Relaxed structures: amorphous Ge18Sb5Te50Se27

A learned potential made each cell by melting and quenching, and DFT then relaxed it at 0 K.

A cell of the glass, with its volume free (Ge18Sb4Se27Te50), relaxed in r2SCAN+rVV10:
99
Lattice="15.0499 0 0 0 15.0499 0 0 0 15.0499" pbc="T T T"
Te 4.796 12.778 0.074
Te 0.381 12.323 0.284
Te 12.624 9.691 0.397
Te 6.075 9.636 0.911
Te 7.023 7.027 0.999
Te 1.999 8.534 1.021
Ge 2.485 13.688 1.137
Te 13.041 3.001 1.239
Te 8.406 0.445 1.297
Ge 14.423 0.816 1.441
Te 1.978 1.233 1.47
Te 5.871 14.91 2.356
Te 2.499 4.56 2.771
Ge 12.168 9.661 2.942
Te 6.124 3.984 3.118
Se 11.873 11.995 3.113
Se 15.031 4.506 3.223
Se 8.935 10.617 3.179
Se 9.697 4.265 3.331
Sb 14.472 12.443 3.304
Se 10.116 8.55 3.426
Se 13.579 14.898 3.427
Te 2.419 13.532 3.795
Se 14.045 8.627 4.024
Te 2.85 10.787 4.03
Sb 8.055 2.181 4.401
Te 4.364 7.633 4.403
Te 6.757 10.239 4.412
Sb 3.718 2.507 4.451
Te 6.12 13.69 4.922
Se 12.507 2.756 5.218
Ge 5.768 5.566 5.187
Ge 14.816 3.336 5.316
Se 1.342 1.632 5.499
Ge 9.428 5.125 5.463
Se 2.18 7.106 5.574
Te 9.331 13.844 5.788
Se 7.712 6.734 5.864
Se 5.932 0.978 6.011
Ge 13.828 9.708 6.116
Se 14.764 11.944 6.165
Se 11.287 6.304 6.364
Se 3.229 10.762 6.584
Se 8.695 3.214 6.694
Se 11.57 10.241 6.657
Te 11.839 14.592 6.73
Te 4.372 4.064 6.777
Ge 12.419 4.314 7.023
Te 7.336 10.177 7.136
Se 14.733 4.751 7.242
Ge 2.266 8.694 7.358
Ge 12.651 12.243 7.382
Te 14.695 0.368 8.116
Te 6.078 12.505 8.082
Te 2.353 14.634 8.069
Te 14.859 8.522 8.18
Ge 8.409 13.681 8.25
Te 11.15 3.183 8.992
Te 5.318 0.573 9.33
Te 4.047 8.643 9.289
Te 6.749 4.495 9.45
Se 9.835 12.138 9.391
Te 8.114 0.856 9.557
Se 13.33 11.77 9.598
Te 2.129 12.36 9.564
Te 2.152 5.2 9.978
Te 8.669 8.107 10.031
Ge 13.919 13.988 10.154
Se 12.013 0.118 10.994
Ge 12.44 3.828 11.134
Se 13.419 5.998 11.089
Ge 2.905 7.341 11.272
Te 4.919 3.853 11.42
Te 8.253 5.79 11.438
Te 6.895 9.769 11.356
Ge 10.538 13.328 11.368
Se 14.402 2.567 11.68
Te 0.892 13.515 11.746
Ge 0.291 4.749 11.752
Te 10.951 9.693 11.798
Te 4.926 14.463 11.823
Se 0.946 8.51 12.069
Se 8.581 14.203 12.462
Se 11.785 11.938 12.84
Te 10.484 3.59 12.911
Te 2.976 0.857 12.995
Te 3.752 11.201 13.042
Te 4.642 6.777 13.142
Te 6.809 2.699 13.216
Sb 8.74 10.006 13.523
Se 1.127 5.048 13.959
Ge 0.635 7.382 14.183
Te 9.236 7.367 14.356
Ge 4.017 8.996 14.434
Te 13.775 14.414 14.402
Te 11.364 1.521 14.552
Te 4.57 2.493 14.783
Te 13.224 7.088 14.897
Te 8.923 13.225 14.877

A cell of the glass, with its volume free (Ge18Sb6Se27Te50), relaxed in r2SCAN+rVV10:
101
Lattice="15.1121 0 0 0 15.1121 0 0 0 15.1121" pbc="T T T"
Te 4.738 5.182 0.167
Se 12.445 0.781 0.399
Te 8.774 6.258 0.505
Se 12.583 6.079 0.616
Te 1 7.195 0.683
Ge 11.551 10.513 0.732
Ge 4.247 12.9 0.708
Ge 8.314 0.845 1.008
Ge 6.318 7.054 1.008
Se 13.73 9.949 1.215
Sb 1.414 0.022 1.354
Se 8.097 3.155 1.447
Ge 11.471 14.044 1.509
Te 3.144 2.206 2.034
Te 6.109 14.819 1.99
Te 5.516 10.733 2.377
Te 7.628 12.501 2.535
Se 2.559 13.17 2.571
Se 10.15 10.235 2.674
Se 9.766 0.031 2.753
Te 14.067 2.592 3.181
Se 2.084 5.607 3.163
Te 13.215 13.153 3.212
Se 2.145 9.251 3.399
Te 5.688 7.497 3.516
Te 11.421 4.626 3.576
Ge 1.443 3.33 3.684
Te 9.584 6.675 3.689
Te 5.703 4.847 4.299
Te 13.793 8.067 4.29
Ge 1.17 7.368 4.583
Sb 11.6 11.305 4.61
Te 7.384 1.698 4.736
Te 3.062 10.709 5.316
Sb 3.447 0.658 5.397
Te 13.478 1.067 5.37
Ge 12.779 5.959 5.398
Se 10.024 13.16 5.489
Sb 7.869 5.724 5.831
Se 1.958 2.722 5.91
Te 8.182 9.443 6.077
Te 9.012 3.226 6.409
Se 14.618 4.925 6.445
Te 0.502 12.469 6.649
Te 4.252 8.73 6.776
Te 6.146 12.974 6.758
Ge 8.486 11.893 6.855
Ge 7.502 0.185 7.096
Se 11.149 6.362 7.128
Te 1.937 7.214 7.069
Te 5.361 1.893 7.178
Te 13.034 2.922 7.419
Sb 10.729 8.939 7.361
Te 2.432 14.215 7.596
Te 11.096 0.686 8.102
Te 13.242 13.435 8.103
Te 13.754 8.618 8.714
Te 6.134 5.532 8.932
Te 9.738 12.178 9.149
Te 2.518 4.012 9.217
Se 9.796 8.177 9.677
Te 14.279 11.208 9.731
Te 4.176 1.809 9.86
Te 9.905 4.334 9.951
Se 4.456 11.986 10.22
Te 7.268 3.415 10.294
Te 7.107 14.999 10.277
Se 1.971 9.527 10.36
Sb 14.465 0.603 10.628
Te 10.978 1.892 10.623
Ge 11.969 8.42 10.621
Se 8.108 10.878 10.614
Te 4.125 6.203 10.734
Te 0.331 3.825 10.81
Te 1.421 13.707 10.789
Ge 6.542 12.61 11.148
Ge 3.85 10.174 11.618
Te 1.217 7.436 11.774
Te 12.349 10.715 11.838
Se 12.525 14.177 11.761
Se 12.256 6.449 11.905
Te 5.731 8.383 11.946
Ge 7.019 0.246 12.872
Se 15.009 1.432 13.079
Se 8.157 5.204 13.293
Ge 1.603 13.069 13.306
Se 6.321 13.14 13.5
Se 5.524 1.951 13.624
Te 9.402 0.647 13.744
Te 0.995 5.121 13.8
Ge 13.609 14.775 13.78
Ge 12.635 7.619 13.931
Te 14.956 8.997 13.901
Te 2.86 10.855 14.045
Se 10.739 9.114 14.05
Se 2.933 14.838 14.327
Te 13.519 4.09 14.41
Ge 6.803 3.741 14.591
Se 14.73 12.844 14.627
Te 5.802 9.367 14.94
Se 10.875 12.578 14.853

A cell of the glass, with its volume free (Ge18Sb4Se27Te50), relaxed in r2SCAN+rVV10:
99
Lattice="14.9788 0 0 0 14.9788 0 0 0 14.9788" pbc="T T T"
Ge 8.861 5.513 0.328
Se 6.861 6.997 0.258
Te 6.968 11.212 0.337
Se 14.106 11.746 0.467
Ge 0.316 13.741 0.738
Te 4.697 5.553 0.803
Te 5.562 1.133 0.998
Se 11.386 9.281 1.013
Se 13.673 0.375 1.474
Te 2.478 3.5 1.891
Te 13.673 4.258 1.895
Te 2.883 10.314 2.403
Sb 8.57 1.877 2.527
Se 8.188 4.431 2.517
Se 8.709 9.626 2.725
Te 9.908 13.409 2.659
Te 0.884 5.69 2.825
Te 1.863 13.797 2.837
Te 14.809 8.976 3.014
Ge 12.2 8.648 3.135
Te 6.391 8.475 3.255
Te 5.738 12.551 3.377
Se 11.125 1.99 3.451
Te 3.416 7.774 3.535
Ge 14.701 0.114 3.606
Te 4.678 3.491 3.612
Ge 8.201 11.725 3.704
Te 11.208 6.265 3.83
Ge 11.047 14.872 4.528
Se 11.645 10.383 4.735
Se 0.407 2.075 4.771
Te 3.976 1.171 5.016
Se 13.207 13.892 5.049
Te 6.366 14.794 5.038
Te 8.824 6.823 5.73
Te 0.225 9.811 5.707
Ge 2.537 8.67 5.808
Ge 6.216 9.308 5.777
Te 12.89 5.763 5.981
Ge 9.911 9.307 5.962
Te 7.293 3.725 6.073
Se 8.094 11.06 6.097
Se 4.144 10.336 6.479
Te 9.664 14.899 6.798
Ge 0.7 1.199 6.991
Se 2.636 6.667 7.053
Te 9.566 2.583 7.304
Se 1.997 14.188 7.265
Se 7.002 7.793 7.443
Te 12.098 12.076 7.787
Se 2.138 2.818 7.911
Se 13.545 1.03 8.023
Te 5.485 4.27 8.078
Te 11.028 6.21 8.121
Te 5.88 13.121 8.2
Sb 3.884 0.75 8.353
Te 11.044 9.458 8.456
Te 0.02 4.913 8.706
Sb 3.748 7.891 9.069
Ge 13.811 2.729 9.668
Te 13.277 6.816 9.738
Te 8.504 10.002 9.661
Te 7.836 5.147 9.752
Te 1.461 9.418 9.765
Te 5.488 10.899 9.912
Se 11.303 13.271 9.859
Te 7.581 14.244 10.161
Se 6.724 1.653 10.274
Se 11.519 2.823 10.295
Se 0.169 13.116 10.522
Te 3.585 5.638 10.763
Se 3.393 14.777 10.789
Ge 12.999 12.606 11.405
Te 0.637 2.205 11.466
Te 3.222 10.84 11.458
Te 6.107 6.299 11.655
Te 9.9 6.276 11.69
Ge 5.067 1.047 11.897
Te 9.358 11.272 11.946
Ge 11.508 4.274 12.214
Se 12.846 10.38 12.159
Ge 0.054 14.786 12.212
Te 13.897 5.35 12.617
Se 3.983 2.966 12.825
Se 12.814 14.426 12.985
Sb 0.235 10.603 13.389
Te 8.713 14.711 13.438
Te 7.914 9.418 13.475
Se 7.719 3.741 13.701
Ge 6.119 14.765 13.765
Se 1.698 14.462 13.924
Te 4.863 12.496 14.064
Te 11.379 2.854 14.445
Te 14.842 3.452 14.509
Te 12.461 7.377 14.521
Ge 5.499 3.365 14.613
Te 0.264 8.112 14.697
Ge 8.972 1.951 14.791
Te 3.174 9.545 14.809

A cell of the glass, with its volume free (Ge18Sb6Se27Te50), relaxed in r2SCAN+rVV10:
101
Lattice="15.1041 0 0 0 15.1041 0 0 0 15.1041" pbc="T T T"
Sb 1.554 0.366 0.147
Se 13.252 6.504 0.197
Te 7.986 13.599 0.332
Ge 1.984 11.958 0.377
Ge 10.85 6.466 0.538
Te 14.824 13.191 0.615
Te 9.955 11.595 0.694
Te 3.914 13.629 0.711
Se 12.98 10.209 0.897
Se 2.801 7.121 0.968
Te 1.508 3.834 1.16
Sb 10.399 0.965 1.272
Te 12.619 2.871 1.31
Te 5.791 9.965 1.303
Te 5.502 1.4 1.558
Se 7.258 3.257 1.771
Ge 13.006 8.087 1.976
Ge 3.482 9.093 2.123
Se 1.53 10.471 2.151
Se 11.603 14.067 2.506
Se 10.906 7.295 2.796
Te 8.903 10.803 3.29
Se 14.626 0.6 3.544
Te 14.927 7.715 3.706
Te 11.023 2.745 3.912
Ge 6.657 3.894 3.979
Te 5.108 12.655 3.967
Te 7.798 13.223 3.967
Ge 12.299 0.491 4.182
Se 4.372 4.536 4.201
Se 2.989 0.742 4.333
Se 3.397 8.425 4.396
Se 12.996 11.173 4.526
Te 1.453 12.448 4.67
Te 8.257 5.736 4.954
Se 6.565 1.829 5.24
Ge 0.915 1.436 5.276
Ge 4.265 2.442 5.351
Se 0.775 3.835 5.396
Ge 14.073 9.312 5.626
Ge 2.81 10.395 5.626
Se 6.543 7.383 5.852
Te 12.561 7.189 5.978
Se 11.895 14.757 6.362
Te 5.033 11.382 6.524
Ge 12.19 12.352 6.458
Te 9.929 11.179 6.858
Se 10.352 3.189 7.21
Ge 0.865 13.255 7.167
Te 1.057 9.444 7.3
Se 0.501 0.518 7.42
Ge 2.027 4.274 7.386
Se 3.007 6.456 7.392
Se 3.722 2.641 7.655
Sb 5.539 5.755 7.655
Sb 8.87 1.124 7.801
Te 10.62 7.115 8.09
Ge 8.757 4.827 8.243
Te 13.138 3.475 8.499
Te 13.84 12.224 8.454
Se 6.951 2.522 8.939
Se 14.321 7.38 9.051
Te 6.838 13.219 9.184
Te 2.295 12.461 9.289
Ge 12.498 5.864 9.42
Te 4.23 14.41 9.43
Te 0.579 4.059 9.561
Te 4.117 9.485 9.567
Te 9.73 11.762 9.571
Te 5.686 7.23 10.146
Te 8.234 9.419 10.124
Se 9.701 0.629 10.252
Ge 6.139 10.967 10.39
Te 13.371 15.024 10.419
Se 9.594 4.591 10.624
Ge 8.422 2.562 10.825
Te 1.259 1.373 10.929
Te 3.55 3.045 11.417
Ge 14.573 7.426 11.424
Te 5.371 0.923 11.991
Te 12.492 5.976 12.006
Se 14.421 9.709 12.123
Te 12.486 1.984 12.217
Te 1.764 6.677 12.369
Te 7.606 13.582 12.611
Te 5.429 11.833 12.75
Te 14.122 13.446 12.65
Te 1.962 14.352 12.667
Se 7.219 2.512 12.89
Te 11.475 12.099 13.031
Te 10.621 0.404 13.521
Te 7.922 5.651 13.494
Sb 12.23 9.454 13.519
Se 2.473 10.555 13.621
Te 5.673 8.645 13.969
Te 14.754 2.713 14.254
Te 9.132 7.999 14.423
Sb 1.112 8.466 14.453
Te 3.688 2.733 14.929
Te 10.23 4.062 14.918
Te 5.494 6.047 14.929

A cell of the glass, with its volume free (Ge18Sb4Se27Te50), relaxed in r2SCAN+rVV10:
99
Lattice="14.9106 0 0 0 14.9106 0 0 0 14.9106" pbc="T T T"
Te 8.374 1.989 0.008
Te 2.674 11.857 0.176
Se 13.606 11.204 0.333
Te 6.407 9.903 0.427
Ge 14.263 8.935 0.623
Ge 13.72 1.438 0.701
Ge 4.803 2.661 0.684
Te 3.196 4.77 0.715
Ge 6.378 7.381 1.068
Te 12.582 5.349 1.329
Se 1.552 8.563 1.412
Se 6.842 3.613 1.456
Se 4.085 0.709 1.933
Se 0.606 2.578 1.856
Se 10.16 10.102 1.937
Te 11.592 0.123 2.024
Se 7.853 13.506 1.98
Se 8.34 6.632 2.333
Te 4.219 11.205 2.316
Te 9.673 2.043 2.566
Te 4.464 6.32 2.551
Se 0.883 13.596 2.623
Te 12.912 8.095 2.758
Te 13.711 12.04 2.76
Ge 14.218 4.261 3.048
Ge 8.729 11.627 3.107
Ge 8.962 8.636 3.41
Ge 0.515 7.944 3.497
Se 1.011 5.684 4.02
Se 7.16 10.086 4.073
Te 2.825 12.915 4.143
Te 6.857 14.385 4.17
Sb 14.601 0.877 4.317
Se 10.275 12.228 4.787
Se 13.373 3.25 5.019
Te 3.237 3.42 5.067
Se 9.488 4.497 5.06
Te 10.902 1.039 5.34
Se 10.264 8.225 5.347
Te 0.748 9.656 5.47
Ge 9.043 14.099 5.578
Te 6.311 7.117 5.916
Te 1.995 1.027 5.964
Te 13.55 13.78 6.119
Te 5.704 2.982 6.195
Ge 8.833 6.487 6.169
Te 4.513 11.419 6.546
Te 3.117 8.923 6.747
Te 1.106 12.985 7.138
Te 14.002 6.214 7.237
Sb 10.437 3.748 7.36
Se 8.356 2.116 7.777
Sb 6.919 10.814 7.894
Te 8.05 13.473 7.939
Te 4.991 0.071 8.181
Te 0.773 4.273 8.309
Se 9.55 6.052 8.368
Te 13.541 1.332 8.595
Ge 4.877 3.782 8.612
Te 5.752 7.738 8.578
Te 3.399 5.951 8.723
Te 11.836 9.258 9.023
Te 11.112 0.016 9.084
Te 3.237 1.896 9.464
Ge 13.635 7.445 9.486
Te 13.529 11.455 9.52
Te 0.832 14.039 9.795
Ge 8.058 2.482 10.11
Se 0.852 8.266 10.226
Se 6.519 4.283 10.31
Ge 4.745 13.434 10.296
Se 6.414 11.64 10.368
Ge 14.663 4.378 10.789
Te 2.573 12.091 10.772
Se 12.763 5.797 10.965
Te 11.965 13.147 11.038
Te 10.382 3.094 11.085
Te 13.973 1.942 11.324
Se 7.887 0.454 11.376
Te 4.29 9.205 11.507
Te 9.577 7.074 11.582
Ge 5.62 0.122 12.058
Se 1.405 4.988 12.367
Ge 0.956 7.344 12.427
Te 10.566 10.657 12.524
Sb 6.864 8.743 12.725
Te 4.767 2.486 12.937
Te 9.092 4.635 12.996
Te 2.095 0.86 13.363
Se 13.757 7.862 13.471
Se 2.857 8.287 13.475
Se 6.334 6.415 13.809
Te 9.093 12.582 13.89
Te 10.063 8.311 14.036
Se 5.832 13.72 14.013
Te 10.73 14.834 14.119
Te 14.652 14.386 14.187
Te 12.441 3.188 14.265
Ge 3.654 14.269 14.88

A cell of the glass, with its volume free (Ge18Sb6Se27Te50), relaxed in r2SCAN+rVV10:
101
Lattice="15.0339 0 0 0 15.0339 0 0 0 15.0339" pbc="T T T"
Ge 3.99 9.902 0.076
Te 5.011 12.595 0.141
Se 1.155 11.642 0.195
Te 6.532 8.834 0.285
Se 12.287 12.062 0.347
Se 2.077 7.986 0.501
Ge 0.221 9.457 0.572
Te 0.486 4.265 0.947
Te 3.57 1.237 1.033
Te 14.893 15.022 1.378
Te 5.145 5.838 1.526
Te 12.157 6.391 1.634
Te 7.469 10.857 2.19
Ge 6.635 2.309 2.327
Sb 12.295 0.122 2.525
Se 9.978 10.568 2.529
Ge 13.555 4.43 2.677
Se 14.282 9.478 2.739
Te 3.351 9.958 2.822
Te 9.125 2.863 2.89
Te 4.486 12.62 2.878
Se 4.882 3.776 3.052
Te 9.258 6.593 3.106
Sb 0.91 11.395 3.32
Te 5.718 0.397 3.902
Se 9.329 13.978 3.923
Te 1.808 5.891 4.093
Te 12.901 2.379 4.162
Se 12.982 13.267 4.184
Te 10.304 8.806 4.361
Te 6.726 6.788 4.477
Te 14.169 5.999 4.722
Se 2.22 2.225 4.919
Te 6.616 9.435 5.222
Ge 7.903 0.25 5.312
Ge 11.021 13.397 5.516
Te 8.759 2.692 5.622
Se 1.089 14.057 5.899
Ge 2.243 4.26 6.113
Te 0.965 10.301 6.076
Se 4.5 12.282 6.16
Se 10.328 11.282 6.353
Te 3.049 7.686 6.546
Te 11.363 5.363 6.639
Ge 2.224 0.855 6.828
Te 4.45 5.257 7.007
Ge 2.258 12.345 7.04
Te 9.199 6.972 7.286
Sb 12.504 10.012 7.274
Se 11.237 14.936 7.264
Se 7.737 14.121 7.432
Se 4.539 0.989 7.521
Ge 5.407 13.82 7.765
Se 0.571 4.119 7.854
Te 6.719 9.192 7.951
Te 3.97 9.196 8.74
Ge 1.244 2.017 8.785
Te 14.79 7.573 8.825
Ge 10.827 13.072 8.898
Te 10.614 8.603 9.024
Te 13.346 11.971 9.001
Te 12.047 4.377 9.145
Se 2.29 13.072 9.296
Te 6.953 4.111 9.374
Se 14.314 1.023 9.711
Sb 8.78 2.03 9.756
Te 4.811 12.616 9.984
Te 7.987 11.83 10.11
Te 3.322 1.781 10.401
Te 4.56 6.848 10.503
Te 0.92 9.411 10.483
Sb 12.853 6.661 10.695
Se 10.923 14.615 10.869
Se 7.218 0.635 11.266
Te 8.996 6.831 11.384
Ge 8.792 13.871 11.552
Te 0.088 5.101 11.712
Se 11.169 10.459 11.725
Te 10.247 3.325 11.816
Te 5.584 4.447 11.982
Ge 14.73 0.876 12.074
Sb 2.487 7.747 12.324
Te 7.017 10.462 12.426
Se 14.546 13.538 12.386
Ge 9.286 9.176 12.525
Se 3.485 10.146 12.736
Te 1.893 2.092 12.762
Se 13.136 1.924 13.458
Te 7.526 5.846 13.532
Se 13.863 8.759 13.829
Se 8.621 13.187 13.835
Ge 13.969 4.163 13.855
Ge 11.948 10.154 13.97
Te 3.131 14.49 14.019
Te 9.167 2.342 14.241
Te 11.662 5.373 14.171
Te 3.647 5.136 14.299
Te 10.327 14.912 14.622
Ge 14.351 13.123 14.74
Se 10.047 8.958 14.779
Te 6.158 1.708 14.892
